Relaxed structures: Fm-3m YB12(111) on P21/c La2SiO5(010)

5 cells of YB12(111) on 2 of La2SiO5(010), with [1-21] along [100]; the film is strained by +1.5% and +0.1% in the plane and +0.0% along its normal. The learned potential PET-MAD placed the film on the substrate, for up to three pairs of terminations. DFT then relaxed up to 6 Å on each side of the interface, with the rest of the substrate held and the rest of the film rigid, and the same atoms of each slab alone.

The interface (180 B, 40 La, 100 O, 20 Si and 15 Y atoms), relaxed in r2SCAN+rVV10:
355
Lattice="-2.962 8.7938 0 -14.0234 0 0 0 0 44.8" pbc="T T F"
O -14.304 3.738 6.559
O -7.292 3.738 6.559
O -14.206 1.078 7.346
O -7.194 1.078 7.346
O -12.997 7.808 7.356
O -5.986 7.808 7.356
La -15.125 8.633 7.403
La -8.114 8.633 7.403
La -13.105 5.48 7.607
La -6.093 5.48 7.607
Si -14.403 2.646 7.714
Si -7.391 2.646 7.714
O -15.271 6.298 7.791
O -8.259 6.298 7.791
O -10.758 5.423 8.144
O -3.746 5.423 8.144
O -8.732 2.623 8.713
O -1.72 2.623 8.713
O -13.217 3.132 8.771
O -6.206 3.132 8.771
Si -9.469 6.111 8.861
Si -2.457 6.111 8.861
La -8.865 0.142 9.039
La -1.853 0.142 9.039
O -11.228 0.94 9.16
O -4.216 0.94 9.16
O -9.674 7.703 9.274
O -2.663 7.703 9.274
La -10.927 3.392 9.553
La -3.915 3.392 9.553
O -9.116 5.214 10.161
O -2.104 5.214 10.161
O -12.694 5.254 10.197
O -5.683 5.254 10.197
La -14.498 3.397 10.919
La -7.487 3.397 10.919
La -12.448 0.075 11.104
La -5.437 0.075 11.104
O -7.677 0.999 11.08
O -0.666 0.999 11.08
O -13.076 7.767 11.056
O -6.064 7.767 11.056
O -12.306 2.571 11.531
O -5.294 2.571 11.531
Si -12.902 6.204 11.477
Si -5.89 6.204 11.477
O -9.832 3.191 11.796
O -2.82 3.191 11.796
O -14.154 5.59 12.336
O -7.142 5.59 12.336
Si -11.109 2.626 12.64
Si -4.097 2.626 12.64
O -11.675 6.218 12.585
O -4.664 6.218 12.585
O -10.912 1.05 13.048
O -3.9 1.05 13.048
O -16.326 7.8 13.003
O -9.314 7.8 13.003
La -11.579 8.693 12.99
La -4.567 8.693 12.99
La -9.478 5.372 13.209
La -2.466 5.372 13.209
O -14.853 3.582 13.95
O -11.347 3.582 13.911
O -7.841 3.582 13.95
O -4.335 3.582 13.911
La -12.984 5.372 14.651
La -5.972 5.372 14.651
O -7.406 1.05 14.812
O -0.394 1.05 14.812
O -12.82 7.8 14.857
O -5.808 7.8 14.857
La -15.085 8.693 14.871
La -8.073 8.693 14.871
Si -14.614 2.626 15.221
Si -7.603 2.626 15.221
O -15.181 6.218 15.275
O -8.17 6.218 15.275
O -10.648 5.59 15.525
O -3.637 5.59 15.525
O -13.349 3.204 16.086
O -6.337 3.204 16.086
O -8.816 2.575 16.336
O -1.804 2.575 16.336
Si -9.383 6.167 16.39
Si -2.371 6.167 16.39
La -8.912 0.101 16.741
La -1.9 0.101 16.741
O -11.177 0.994 16.754
O -4.165 0.994 16.754
O -16.591 7.744 16.799
O -9.579 7.744 16.799
La -11.013 3.422 16.96
La -4.002 3.422 16.96
O -12.65 5.212 17.7
O -9.144 5.212 17.661
O -5.638 5.212 17.7
O -2.132 5.212 17.661
La -14.519 3.422 18.402
La -7.508 3.422 18.402
La -12.418 0.101 18.621
La -5.406 0.101 18.621
O -7.671 0.994 18.608
O -0.659 0.994 18.608
O -13.085 7.744 18.563
O -6.074 7.744 18.563
O -12.322 2.575 19.026
O -5.31 2.575 19.026
Si -12.888 6.167 18.972
Si -5.877 6.167 18.972
O -9.843 3.204 19.276
O -2.831 3.204 19.276
O -14.175 5.617 19.816
O -7.16 5.614 19.815
Si -11.104 2.607 20.138
Si -4.093 2.614 20.141
O -11.687 6.214 20.089
O -4.675 6.213 20.093
O -16.353 7.771 20.512
O -9.341 7.779 20.494
La -11.572 8.715 20.513
La -4.563 8.715 20.517
O -10.92 1.036 20.55
O -3.909 1.045 20.567
La -9.496 5.349 20.658
La -2.471 5.359 20.714
O -14.819 3.635 21.407
O -11.315 3.584 21.392
O -7.814 3.582 21.364
O -4.295 3.596 21.401
La -13.019 5.361 22.073
La -6.02 5.367 22.052
O -14.381 1.143 22.306
O -7.34 1.108 22.324
O -12.774 7.772 22.424
O -5.759 7.786 22.449
La -8.124 8.648 22.458
La -15.131 8.669 22.45
Si -14.578 2.726 22.728
Si -7.577 2.699 22.704
O -8.268 6.135 22.759
O -15.259 6.152 22.902
O -10.77 5.434 23.167
O -3.731 5.477 23.225
O -13.271 3.351 23.496
O -6.298 3.381 23.47
O -8.849 2.592 23.71
O -1.832 2.651 23.736
Si -9.502 6.183 23.832
Si -2.5 6.273 23.926
O -11.06 1.026 24.031
O -4.069 1.031 24.067
O -9.753 7.728 24.137
O -2.789 7.836 24.114
La -8.898 0.177 24.216
La -1.896 0.25 24.208
La -11.016 3.201 24.321
La -4.058 3.236 24.256
O -9.136 5.22 25.14
O -2.256 5.572 25.422
B -8.527 5.467 26.352
B -2.43 6.114 26.692
B -7.786 0.563 26.904
B -7.232 4.202 26.916
B -6.899 5.903 26.864
B -12.753 7.048 26.931
B -11.095 7.674 26.865
B -3.153 0.594 26.966
B -10.734 1.151 27.021
B -9.148 1.669 26.962
B -12.001 2.225 27.019
B -2.876 2.282 26.957
B -8.382 3.081 26.993
B -12.957 5.393 27.002
B -8.129 7.096 26.973
B -15.69 7.618 27
B -14.106 8.154 27.003
B -4.185 3.564 27.119
B -12.481 3.84 27.142
B -3.992 5.212 27.107
B -5.245 6.408 27.122
B -4.841 8.234 27.089
B -1.307 2.897 27.188
B -5.874 3.03 27.222
B -14.159 4.118 27.215
B -3.177 8.239 27.243
B -7.825 8.745 27.154
B -6.203 1.107 27.276
B -13.612 2.488 27.304
B -9.851 6.583 27.26
B -7.848 1.525 28.44
B -2.869 3.275 28.425
B -11.857 4.981 28.449
B -2.682 5.193 28.37
B -11.458 6.804 28.374
B -11.348 0.385 28.509
B -12.775 1.5 28.517
B -7.422 3.322 28.526
B -15.357 4.13 28.485
B -10.223 5.524 28.51
B -6.937 6.816 28.455
B -16.012 8.583 28.514
B -6.564 8.585 28.522
B -6.197 2.132 28.646
B -5.27 7.382 28.58
Y -1.322 1.114 29.19
Y -10.276 2.89 29.151
Y -14.299 6.46 29.155
Y -5.296 4.688 29.276
Y -9.255 8.204 29.269
B -10.292 0.171 29.874
B -8.587 0.77 29.87
B -3.89 0.768 29.909
B -13.017 2.526 29.908
B -3.518 2.539 29.893
B -14.301 3.8 29.896
B -12.566 4.266 29.89
B -7.864 4.278 29.902
B -9.247 5.389 29.894
B -2.936 6.048 29.872
B -7.581 6.055 29.891
B -4.263 7.222 29.93
B -16.596 7.786 29.923
B -11.867 7.779 29.857
B -5.198 1.946 29.954
B -13.937 0.011 31.355
B -7.575 0.577 31.354
B -2.904 0.558 31.358
B -10.613 1.171 31.354
B -5.939 1.152 31.351
B -13.601 1.718 31.356
B -8.92 1.77 31.355
B -11.911 2.317 31.358
B -2.558 2.336 31.354
B -14.945 2.911 31.351
B -5.596 2.93 31.354
B -8.585 3.477 31.356
B -3.903 3.529 31.355
B -11.564 4.094 31.354
B -6.894 4.076 31.358
B -14.603 4.689 31.354
B -9.928 4.669 31.351
B -3.568 5.235 31.356
B -12.909 5.287 31.355
B -15.9 5.834 31.358
B -6.547 5.853 31.354
B -9.586 6.448 31.354
B -4.911 6.428 31.351
B -12.574 6.994 31.356
B -7.893 7.046 31.355
B -15.554 7.612 31.354
B -10.883 7.593 31.358
B -13.918 8.187 31.351
B -4.569 8.207 31.354
B -7.557 8.753 31.356
B -9.598 0.973 32.816
B -4.926 0.955 32.814
B -3.233 1.548 32.819
B -13.932 2.713 32.814
B -4.581 2.732 32.816
B -12.24 3.307 32.819
B -13.587 4.49 32.816
B -8.915 4.472 32.814
B -7.223 5.066 32.819
B -8.57 6.249 32.816
B -3.898 6.231 32.814
B -16.229 6.825 32.819
B -12.905 7.99 32.814
B -3.553 8.008 32.816
B -11.212 8.583 32.819
Y -12.268 0.572 33.516
Y -7.251 2.331 33.516
Y -2.234 4.09 33.516
Y -11.24 5.849 33.516
Y -6.223 7.607 33.516
B -5.583 0.187 34.197
B -0.913 0.174 34.202
B -2.254 1.36 34.199
B -14.589 1.946 34.197
B -9.92 1.933 34.202
B -11.261 3.119 34.199
B -9.572 3.705 34.197
B -4.903 3.692 34.202
B -6.244 4.877 34.199
B -13.909 5.451 34.202
B -4.556 5.463 34.197
B -15.25 6.636 34.199
B -13.562 7.222 34.197
B -8.892 7.209 34.202
B -10.233 8.395 34.199
B -2.933 0.562 35.648
B -13.568 1.747 35.648
B -11.94 2.321 35.648
B -8.551 3.505 35.648
B -6.923 4.08 35.648
B -3.534 5.264 35.648
B -15.929 5.838 35.648
B -12.54 7.023 35.648
B -10.912 7.597 35.648
B -7.523 8.782 35.648
B -7.61 0.578 35.658
B -10.593 1.127 35.654
B -5.908 1.178 35.655
B -8.904 1.723 35.66
B -2.593 2.337 35.658
B -14.914 2.937 35.655
B -5.576 2.885 35.654
B -3.887 3.482 35.66
B -11.599 4.096 35.658
B -14.582 4.644 35.654
B -9.897 4.696 35.655
B -12.893 5.241 35.66
B -6.582 5.855 35.658
B -9.565 6.403 35.654
B -4.88 6.455 35.655
B -7.877 7 35.66
B -15.589 7.614 35.658
B -13.887 8.213 35.655
B -4.548 8.162 35.654
B -16.883 8.759 35.66
B -6.577 0.352 37.114
B -1.889 0.394 37.106
B -14.274 0.972 37.11
B -1.56 2.111 37.114
B -10.895 2.153 37.106
B -9.257 2.731 37.11
B -10.566 3.87 37.114
B -5.878 3.912 37.106
B -4.24 4.49 37.11
B -5.549 5.629 37.114
B -14.885 5.67 37.106
B -13.246 6.248 37.11
B -14.556 7.387 37.114
B -9.868 7.429 37.106
B -8.229 8.007 37.11
Y -4.241 1.741 37.796
Y -13.247 3.5 37.796
Y -8.23 5.259 37.796
Y -3.213 7.017 37.796
Y -12.22 8.776 37.796
B -13.151 0.751 38.307
B -11.64 1.266 38.299
B -6.936 1.457 38.306
B -8.134 2.509 38.307
B -6.623 3.024 38.299
B -1.919 3.216 38.306
B -3.118 4.268 38.307
B -15.63 4.783 38.299
B -10.926 4.975 38.306
B -12.124 6.027 38.307
B -10.613 6.542 38.299
B -5.909 6.734 38.306
B -7.107 7.786 38.307
B -5.596 8.301 38.299
B -14.915 8.492 38.306

The strained slab of Fm-3m YB12(111) alone (180 B and 15 Y atoms), relaxed in r2SCAN+rVV10:
195
Lattice="-2.962 8.7938 0 -14.0234 0 0 0 0 25.6" pbc="T T F"
B -11.215 7.733 7.041
B -7.879 0.628 7.082
B -3.269 0.657 7.11
B -12.06 2.251 7.097
B -2.855 2.31 7.14
B -7.03 5.965 7.145
B -9.228 1.747 7.244
B -8.522 3.182 7.176
B -7.396 4.315 7.196
B -4.021 5.297 7.226
B -12.874 7.112 7.19
B -8.255 7.191 7.19
B -15.829 7.609 7.178
B -4.906 0.032 7.312
B -10.82 1.212 7.332
B -4.253 3.658 7.308
B -12.556 3.896 7.3
B -12.93 5.477 7.285
B -8.694 5.527 7.293
B -2.679 6.258 7.262
B -14.217 8.2 7.311
B -1.354 2.963 7.353
B -5.355 6.468 7.439
B -9.911 6.701 7.438
B -4.941 8.343 7.395
B -6.259 1.173 7.472
B -13.607 2.562 7.463
B -5.894 3.03 7.487
B -14.205 4.141 7.466
B -3.25 8.405 7.585
B -2.947 3.342 8.643
B -11.43 6.789 8.552
B -7.857 1.526 8.682
B -12.716 1.554 8.702
B -7.454 3.328 8.749
B -15.379 4.143 8.735
B -11.831 4.95 8.664
B -2.726 5.181 8.711
B -10.184 5.502 8.685
B -6.533 8.627 8.716
B -11.364 0.381 8.797
B -6.87 6.86 8.752
B -16.004 8.614 8.751
B -6.242 2.134 8.887
B -5.244 7.443 8.852
Y -1.337 1.207 9.444
Y -10.297 2.893 9.416
Y -14.355 6.474 9.397
Y -5.275 4.718 9.515
Y -9.245 8.234 9.482
B -10.291 0.154 10.127
B -8.591 0.755 10.102
B -3.895 0.794 10.138
B -13.004 2.538 10.131
B -3.551 2.561 10.121
B -14.311 3.792 10.133
B -12.57 4.282 10.118
B -7.869 4.285 10.143
B -9.239 5.413 10.126
B -7.576 6.066 10.138
B -11.856 7.764 10.081
B -5.223 1.954 10.19
B -2.962 6.063 10.159
B -4.252 7.257 10.188
B -16.587 7.797 10.172
B -13.943 0.022 11.595
B -7.58 0.588 11.595
B -2.91 0.569 11.599
B -10.619 1.183 11.594
B -5.944 1.163 11.592
B -13.607 1.729 11.596
B -8.926 1.781 11.595
B -11.916 2.328 11.599
B -2.563 2.346 11.595
B -14.951 2.922 11.592
B -5.602 2.941 11.594
B -8.59 3.488 11.596
B -3.909 3.54 11.595
B -11.57 4.105 11.595
B -6.899 4.087 11.599
B -14.608 4.7 11.594
B -9.934 4.68 11.592
B -3.573 5.246 11.596
B -12.915 5.298 11.595
B -15.906 5.845 11.599
B -6.553 5.864 11.595
B -4.917 6.439 11.592
B -9.591 6.459 11.594
B -12.58 7.005 11.596
B -7.898 7.057 11.595
B -15.559 7.623 11.595
B -10.889 7.604 11.599
B -13.923 8.198 11.592
B -4.574 8.218 11.594
B -7.563 8.764 11.596
B -9.603 0.984 13.057
B -4.931 0.966 13.055
B -3.239 1.559 13.059
B -13.938 2.724 13.055
B -4.586 2.743 13.057
B -12.245 3.318 13.059
B -13.593 4.502 13.057
B -8.921 4.483 13.055
B -7.229 5.077 13.059
B -3.904 6.242 13.055
B -8.576 6.26 13.057
B -16.235 6.836 13.059
B -12.91 8.001 13.055
B -3.559 8.019 13.057
B -11.218 8.594 13.059
Y -12.273 0.583 13.756
Y -7.256 2.342 13.756
Y -2.239 4.101 13.756
Y -11.246 5.86 13.756
Y -6.229 7.619 13.756
B -5.589 0.198 14.438
B -0.919 0.185 14.443
B -2.26 1.371 14.44
B -9.925 1.944 14.443
B -14.595 1.957 14.438
B -11.266 3.13 14.44
B -9.578 3.716 14.438
B -4.908 3.703 14.443
B -6.249 4.888 14.44
B -13.915 5.462 14.443
B -4.561 5.474 14.438
B -15.256 6.647 14.44
B -13.568 7.233 14.438
B -8.898 7.22 14.443
B -10.239 8.406 14.44
B -7.615 0.589 15.898
B -2.939 0.573 15.888
B -10.598 1.138 15.895
B -5.913 1.189 15.896
B -8.91 1.734 15.901
B -13.573 1.758 15.889
B -11.945 2.332 15.888
B -2.599 2.348 15.898
B -14.92 2.948 15.896
B -5.581 2.896 15.895
B -8.556 3.516 15.889
B -3.893 3.493 15.901
B -11.605 4.107 15.898
B -6.928 4.09 15.888
B -14.588 4.655 15.895
B -9.903 4.707 15.896
B -12.899 5.252 15.901
B -3.539 5.275 15.889
B -15.935 5.849 15.888
B -6.588 5.866 15.898
B -9.571 6.414 15.895
B -4.886 6.465 15.896
B -12.546 7.034 15.889
B -7.882 7.011 15.901
B -15.594 7.625 15.898
B -10.918 7.608 15.888
B -13.892 8.224 15.896
B -4.554 8.173 15.895
B -16.889 8.77 15.901
B -7.529 8.793 15.889
B -1.894 0.405 17.346
B -10.901 2.164 17.346
B -5.884 3.923 17.346
B -14.89 5.681 17.346
B -9.873 7.44 17.346
B -6.582 0.363 17.354
B -14.279 0.983 17.351
B -1.565 2.122 17.354
B -9.262 2.742 17.351
B -10.572 3.881 17.354
B -4.245 4.501 17.351
B -5.555 5.64 17.354
B -13.252 6.26 17.351
B -14.561 7.398 17.354
B -8.235 8.018 17.351
Y -4.246 1.752 18.036
Y -13.253 3.511 18.036
Y -8.236 5.27 18.036
Y -3.219 7.028 18.036
Y -12.225 8.787 18.036
B -13.157 0.762 18.547
B -11.646 1.277 18.54
B -6.942 1.468 18.547
B -8.14 2.52 18.547
B -6.629 3.035 18.54
B -1.925 3.227 18.547
B -3.123 4.279 18.547
B -15.636 4.794 18.54
B -10.931 4.986 18.547
B -12.129 6.038 18.547
B -10.619 6.553 18.54
B -5.914 6.744 18.547
B -7.113 7.797 18.547
B -5.602 8.312 18.54
B -14.921 8.503 18.547

The interface (180 B, 40 La, 100 O, 20 Si and 15 Y atoms), relaxed in r2SCAN+rVV10:
355
Lattice="-2.962 8.7938 0 -14.0234 0 0 0 0 44.8" pbc="T T F"
O -14.304 3.738 6.625
O -7.292 3.738 6.625
O -14.206 1.078 7.412
O -7.194 1.078 7.412
O -12.997 7.808 7.421
O -5.986 7.808 7.421
La -15.125 8.633 7.468
La -8.114 8.633 7.468
La -13.105 5.48 7.672
La -6.093 5.48 7.672
Si -14.403 2.646 7.779
Si -7.391 2.646 7.779
O -15.271 6.298 7.857
O -8.259 6.298 7.857
O -10.758 5.423 8.209
O -3.746 5.423 8.209
O -8.732 2.623 8.778
O -1.72 2.623 8.778
O -13.217 3.132 8.837
O -6.206 3.132 8.837
Si -9.469 6.111 8.927
Si -2.457 6.111 8.927
La -8.865 0.142 9.104
La -1.853 0.142 9.104
O -11.228 0.94 9.226
O -4.216 0.94 9.226
O -9.674 7.703 9.339
O -2.663 7.703 9.339
La -10.927 3.392 9.618
La -3.915 3.392 9.618
O -9.116 5.214 10.227
O -2.104 5.214 10.227
O -12.694 5.254 10.262
O -5.683 5.254 10.262
La -14.498 3.397 10.984
La -7.487 3.397 10.984
O -7.677 0.999 11.146
O -0.666 0.999 11.146
O -13.076 7.767 11.121
O -6.064 7.767 11.121
La -12.448 0.075 11.169
La -5.437 0.075 11.169
Si -12.902 6.204 11.542
Si -5.89 6.204 11.542
O -12.306 2.571 11.597
O -5.294 2.571 11.597
O -9.832 3.191 11.861
O -2.82 3.191 11.861
O -14.154 5.59 12.401
O -7.142 5.59 12.401
Si -11.109 2.626 12.705
Si -4.097 2.626 12.705
O -11.675 6.218 12.651
O -4.664 6.218 12.651
O -10.912 1.05 13.114
O -3.9 1.05 13.114
O -16.326 7.8 13.068
O -9.314 7.8 13.068
La -11.579 8.693 13.055
La -4.567 8.693 13.055
La -9.478 5.372 13.275
La -2.466 5.372 13.275
O -14.853 3.582 14.015
O -11.347 3.582 13.976
O -7.841 3.582 14.015
O -4.335 3.582 13.976
La -12.984 5.372 14.716
La -5.972 5.372 14.716
O -7.406 1.05 14.877
O -0.394 1.05 14.877
O -12.82 7.8 14.922
O -5.808 7.8 14.922
La -15.085 8.693 14.936
La -8.073 8.693 14.936
Si -14.614 2.626 15.286
Si -7.603 2.626 15.286
O -15.181 6.218 15.34
O -8.17 6.218 15.34
O -10.648 5.59 15.59
O -3.637 5.59 15.59
O -13.349 3.204 16.152
O -6.337 3.204 16.152
O -8.816 2.575 16.401
O -1.804 2.575 16.401
Si -9.383 6.167 16.456
Si -2.371 6.167 16.456
La -8.912 0.101 16.806
La -1.9 0.101 16.806
O -11.177 0.994 16.819
O -4.165 0.994 16.819
O -16.591 7.744 16.864
O -9.579 7.744 16.864
La -11.013 3.422 17.025
La -4.002 3.422 17.025
O -9.144 5.212 17.727
O -2.132 5.212 17.727
O -12.65 5.212 17.766
O -5.638 5.212 17.766
La -14.519 3.422 18.467
La -7.508 3.422 18.467
O -13.085 7.744 18.628
O -6.074 7.744 18.628
La -12.418 0.101 18.687
La -5.406 0.101 18.687
O -7.671 0.994 18.673
O -0.659 0.994 18.673
Si -12.888 6.167 19.037
Si -5.877 6.167 19.037
O -12.322 2.575 19.091
O -5.31 2.575 19.091
O -9.843 3.204 19.341
O -2.831 3.204 19.341
O -14.168 5.595 19.883
O -7.159 5.638 19.886
O -4.654 6.216 20.138
Si -11.108 2.602 20.207
Si -4.088 2.601 20.194
O -11.702 6.236 20.163
O -9.343 7.771 20.54
O -3.891 1.038 20.626
La -11.579 8.729 20.57
La -4.532 8.708 20.593
O -10.938 1.038 20.656
La -9.522 5.346 20.714
O -16.296 7.812 20.677
La -2.455 5.403 20.785
O -7.755 3.523 21.274
O -11.349 3.587 21.443
O -4.302 3.574 21.465
O -14.849 3.639 21.578
La -6.05 5.38 22.097
La -13.013 5.381 22.157
O -7.268 1.072 22.345
O -14.352 1.126 22.437
O -5.758 7.768 22.47
O -12.796 7.882 22.531
La -8.103 8.586 22.498
Si -7.593 2.666 22.636
La -15.083 8.694 22.697
O -8.26 6.085 22.811
Si -14.527 2.714 22.868
O -10.783 5.542 23.008
O -15.185 6.216 23.019
O -3.653 5.545 23.078
O -8.994 2.5 23.465
O -6.39 3.364 23.491
O -13.187 3.317 23.586
O -1.734 2.634 23.936
Si -9.527 6.126 23.866
O -4.048 1.073 24.047
La -4.017 3.273 24.001
Si -2.472 6.197 24.001
O -9.701 7.692 24.215
La -8.737 0.162 24.278
La -1.9 0.245 24.252
O -2.781 7.735 24.345
La -10.941 3.244 24.404
O -10.986 0.83 24.729
O -9.442 5.125 25.117
O -2.287 5.216 25.33
B -4.745 4.83 26.552
B -3.125 5.296 26.556
B -8.437 1.75 26.747
B -12.473 5.336 26.741
B -12.173 6.91 26.738
B -7.085 8.651 26.746
B -0.77 1.177 26.793
B -13.286 1.659 26.8
B -13.691 6.384 26.785
B -7.382 7.085 26.825
B -13.629 0.081 26.853
B -8.099 3.296 26.915
B -8.604 8.144 26.859
B -9.629 2.766 26.968
B -3.846 3.623 26.974
Y -10.91 0.374 27.091
Y -14.799 3.89 27.195
Y -9.732 5.608 27.233
Y -5.848 2 27.341
Y -4.81 7.385 27.412
B -8.14 0.681 28.015
B -3.465 0.756 28.008
B -1.853 1.448 28.015
B -12.515 2.533 27.982
B -3.228 2.51 28.006
B -10.848 3.061 28.007
B -12.127 4.247 27.964
B -7.338 4.243 28.015
B -5.67 4.825 27.988
B -7.057 5.97 28.011
B -2.472 5.997 27.961
B -14.845 6.602 27.959
B -16.17 7.731 27.978
B -11.418 7.752 27.974
B -9.773 8.321 28
B -6.146 0.34 29.448
B -1.495 0.353 29.432
B -9.179 0.921 29.45
B -4.519 0.935 29.449
B -12.138 1.485 29.397
B -10.463 2.072 29.449
B -2.444 3.292 29.408
B -10.113 3.872 29.432
B -13.169 4.444 29.409
B -8.471 4.444 29.439
B -11.456 5.048 29.431
B -2.122 5.006 29.405
B -14.46 5.597 29.413
B -5.1 5.643 29.438
B -3.466 6.218 29.431
B -11.133 6.752 29.444
B -9.448 7.338 29.45
B -14.113 7.385 29.413
B -12.483 7.956 29.411
B -3.141 7.995 29.447
B -15.447 8.569 29.403
B -7.481 1.519 29.461
B -1.104 2.12 29.485
B -13.503 2.676 29.474
B -4.171 2.705 29.497
B -7.145 3.226 29.484
B -5.468 3.842 29.458
B -8.14 6.2 29.455
B -6.453 6.82 29.477
B -6.131 8.538 29.472
B -7.162 0.529 30.91
B -2.481 0.537 30.919
B -3.835 1.696 30.922
B -11.505 2.278 30.897
B -2.151 2.319 30.907
B -12.832 3.489 30.903
B -6.471 4.044 30.923
B -11.137 4.058 30.899
B -7.818 5.225 30.915
B -15.475 5.801 30.886
B -6.114 5.81 30.91
B -2.801 6.998 30.898
B -15.126 7.585 30.889
B -10.469 7.551 30.907
B -11.819 8.73 30.902
Y -13.841 0.928 31.596
Y -8.824 2.687 31.596
Y -3.807 4.445 31.596
Y -12.814 6.204 31.596
Y -7.797 7.963 31.596
B -9.825 0.141 32.296
B -11.169 1.329 32.297
B -6.499 1.31 32.294
B -4.808 1.9 32.296
B -6.152 3.087 32.297
B -1.482 3.068 32.294
B -13.815 3.659 32.296
B -15.159 4.846 32.297
B -10.489 4.827 32.294
B -8.798 5.417 32.296
B -10.142 6.605 32.297
B -5.472 6.586 32.294
B -3.781 7.176 32.296
B -14.478 8.345 32.294
B -5.125 8.364 32.297
B -6.168 0.317 33.757
B -1.486 0.369 33.758
B -9.149 0.935 33.754
B -4.474 0.915 33.756
B -12.184 1.528 33.761
B -7.513 1.51 33.757
B -10.493 2.127 33.758
B -1.151 2.075 33.757
B -13.481 2.674 33.756
B -4.132 2.693 33.754
B -7.167 3.287 33.761
B -2.496 3.268 33.757
B -10.157 3.834 33.757
B -5.476 3.886 33.758
B -8.464 4.433 33.756
B -13.138 4.452 33.754
B -11.502 5.027 33.757
B -2.15 5.046 33.761
B -14.482 5.645 33.758
B -5.14 5.593 33.757
B -8.121 6.211 33.754
B -3.447 6.191 33.756
B -11.156 6.805 33.761
B -6.486 6.786 33.757
B -14.147 7.352 33.757
B -9.465 7.404 33.758
B -12.453 7.95 33.756
B -3.104 7.97 33.754
B -15.492 8.545 33.757
B -6.139 8.563 33.761
B -11.838 0.537 35.19
B -10.155 1.117 35.226
B -5.486 1.115 35.228
B -6.821 2.296 35.19
B -14.493 2.874 35.228
B -5.138 2.875 35.226
B -1.804 4.055 35.19
B -14.144 4.634 35.226
B -9.476 4.633 35.228
B -10.811 5.813 35.19
B -9.127 6.393 35.226
B -4.459 6.392 35.228
B -5.794 7.572 35.19
B -13.465 8.151 35.228
B -4.11 8.152 35.226
Y -2.851 1.521 35.865
Y -11.857 3.28 35.865
Y -6.84 5.039 35.865
Y -15.846 6.797 35.865
Y -10.83 8.556 35.865
B -12.846 0.738 36.531
B -7.829 2.497 36.531
B -2.812 4.255 36.531
B -11.819 6.014 36.531
B -6.802 7.773 36.531
B -0.453 0.11 36.638
B -5.13 0.16 36.647
B -14.137 1.919 36.647
B -9.46 1.868 36.638
B -4.442 3.627 36.638
B -9.12 3.678 36.647
B -13.449 5.386 36.638
B -4.103 5.436 36.647
B -8.432 7.145 36.638
B -13.109 7.195 36.647
B -7.88 1.5 37.949
B -12.523 1.685 37.939
B -2.863 3.259 37.949
B -7.506 3.444 37.939
B -11.87 5.018 37.949
B -2.489 5.202 37.939
B -6.853 6.776 37.949
B -11.496 6.961 37.939
B -15.859 8.535 37.949
B -6.479 8.72 37.939
B -6.455 0.389 38.026
B -1.758 0.424 38.009
B -1.438 2.148 38.026
B -10.765 2.183 38.009
B -10.445 3.907 38.026
B -5.748 3.942 38.009
B -14.754 5.7 38.009
B -5.428 5.665 38.026
B -14.434 7.424 38.026
B -9.738 7.459 38.009
B -9.513 0.978 38.24
B -4.829 1.023 38.239
B -4.496 2.737 38.24
B -13.835 2.782 38.239
B -13.502 4.496 38.24
B -8.818 4.541 38.239
B -8.486 6.255 38.24
B -3.801 6.3 38.239
B -3.469 8.013 38.24
B -12.808 8.058 38.239
